Relaxed surfaces of TiTa3S6 (Pmma)

Miller indices refer to the conventional cell with roughly a = 12.5 Å, b = 9.9 Å, c = 5.7 Å. A slab's termination, or an adsorbate's site, needn't be the most stable one. Unless it was free, the lattice is the bulk crystal's, which may come from another functional.

A (100) slab (48 S, 24 Ta and 8 Ti atoms), relaxed in r2SCAN:
80
Lattice="5.7593 0 0 0 19.8325 0 0 0 27.5096" pbc="T T F"
Ti 5.72 6.571 7.603
Ti 5.72 13.262 7.603
S 1.956 0 9.049
S 1.906 3.297 9.015
S 4.755 4.936 9.045
S 1.907 6.621 9.015
S 4.787 8.273 9.025
S 1.909 9.916 8.988
S 4.787 11.56 9.025
S 1.907 13.211 9.015
S 4.755 14.897 9.045
S 1.906 16.536 9.015
S 4.8 1.63 9.076
S 4.8 18.202 9.076
Ta 0.093 0 10.621
Ta 2.862 1.682 10.614
Ta 0.018 3.293 10.584
Ta 2.801 4.949 10.599
Ta 5.752 6.613 10.615
Ta 2.844 8.293 10.594
Ta 0.05 9.916 10.59
Ta 2.844 11.54 10.594
Ta 5.752 13.219 10.615
Ta 2.801 14.883 10.599
Ta 0.018 16.539 10.584
Ta 2.862 18.15 10.614
S 1.964 0 12.178
S 4.816 1.655 12.182
S 1.906 3.316 12.206
S 4.741 4.946 12.177
S 1.911 6.632 12.186
S 4.787 8.283 12.169
S 1.909 9.916 12.176
S 4.787 11.549 12.169
S 1.911 13.2 12.186
S 4.741 14.886 12.177
S 1.906 16.517 12.206
S 4.816 18.177 12.183
Ti -0.001 3.315 13.745
Ti 0.001 6.627 13.743
Ti 0.001 13.205 13.743
Ti -0.001 16.518 13.745
S 3.794 0 15.314
S 0.942 1.656 15.309
S 3.854 3.316 15.287
S 1.018 4.947 15.312
S 3.853 6.632 15.304
S 0.973 8.283 15.32
S 3.85 9.916 15.315
S 0.973 11.549 15.32
S 3.853 13.201 15.304
S 1.018 14.885 15.312
S 3.854 16.516 15.287
S 0.942 18.176 15.309
Ta 5.666 0 16.87
Ta 2.895 1.682 16.877
Ta 5.742 3.294 16.908
Ta 2.958 4.951 16.892
Ta 0.01 6.613 16.876
Ta 2.916 8.291 16.896
Ta 5.711 9.916 16.901
Ta 2.916 11.542 16.896
Ta 0.01 13.219 16.876
Ta 2.958 14.881 16.892
Ta 5.742 16.538 16.908
Ta 2.895 18.15 16.877
S 3.803 0 18.442
S 0.959 1.63 18.416
S 1.004 4.937 18.449
S 1.004 14.895 18.449
S 0.959 18.202 18.416
S 3.853 3.298 18.476
S 3.856 6.621 18.477
S 0.973 8.273 18.466
S 3.85 9.916 18.501
S 0.973 11.559 18.466
S 3.856 13.211 18.477
S 3.853 16.535 18.476
Ti 0.041 6.573 19.89
Ti 0.041 13.259 19.89

A (100) slab with H added as an adsorbate (1 H, 48 S, 24 Ta and 8 Ti atoms, net moment 0.9 μB), relaxed in r2SCAN with the first 54 atoms held:
81
Lattice="5.7593 0 0 0 19.8325 0 0 0 27.5096" pbc="T T F"
Ti 5.72 6.571 6.353
Ti 5.72 13.262 6.353
S 1.909 9.916 7.738
S 1.956 0 7.799
S 4.8 1.63 7.826
S 1.906 3.297 7.765
S 4.755 4.936 7.795
S 1.907 6.621 7.765
S 4.787 8.273 7.775
S 4.787 11.56 7.775
S 1.907 13.211 7.765
S 4.755 14.897 7.795
S 1.906 16.536 7.765
S 4.8 18.202 7.826
Ta 0.018 3.293 9.334
Ta 2.801 4.949 9.349
Ta 2.844 8.293 9.344
Ta 0.05 9.916 9.34
Ta 2.844 11.54 9.344
Ta 2.801 14.883 9.349
Ta 0.018 16.539 9.334
Ta 0.093 0 9.371
Ta 2.862 1.682 9.364
Ta 5.752 6.613 9.365
Ta 5.752 13.219 9.365
Ta 2.862 18.15 9.364
S 1.964 0 10.928
S 4.816 1.655 10.932
S 4.741 4.946 10.927
S 1.911 6.632 10.936
S 4.787 8.283 10.919
S 1.909 9.916 10.926
S 4.787 11.549 10.919
S 1.911 13.2 10.936
S 4.741 14.886 10.927
S 4.816 18.177 10.933
S 1.906 3.316 10.956
S 1.906 16.517 10.956
Ti -0.001 3.315 12.495
Ti 0.001 6.627 12.493
Ti 0.001 13.205 12.493
Ti -0.001 16.518 12.495
S 3.854 3.316 14.037
S 3.854 16.516 14.037
S 3.794 0 14.064
S 0.942 1.656 14.059
S 1.018 4.947 14.062
S 3.853 6.632 14.054
S 0.973 8.283 14.07
S 3.85 9.916 14.065
S 0.973 11.549 14.07
S 3.853 13.201 14.054
S 1.018 14.885 14.062
S 0.942 18.176 14.059
Ta 5.661 0.001 15.622
Ta 2.895 1.685 15.628
Ta 2.96 4.953 15.64
Ta 0.01 6.613 15.626
Ta 2.92 8.291 15.641
Ta 5.707 9.912 15.649
Ta 2.918 11.541 15.645
Ta 0.01 13.218 15.626
Ta 2.956 14.88 15.643
Ta 2.895 18.148 15.628
Ta 5.741 3.295 15.66
Ta 5.742 16.537 15.659
S 3.8 0 17.191
S 0.959 1.63 17.164
S 3.851 3.298 17.223
S 1.006 4.948 17.215
S 3.861 6.627 17.236
S 0.974 8.267 17.216
S 3.85 9.916 17.246
S 0.976 11.555 17.211
S 3.859 13.213 17.228
S 0.999 14.89 17.203
S 3.852 16.534 17.225
S 0.959 18.203 17.163
Ti 0.044 13.239 18.646
Ti 0.051 6.605 18.659
H 0.365 7.115 20.314
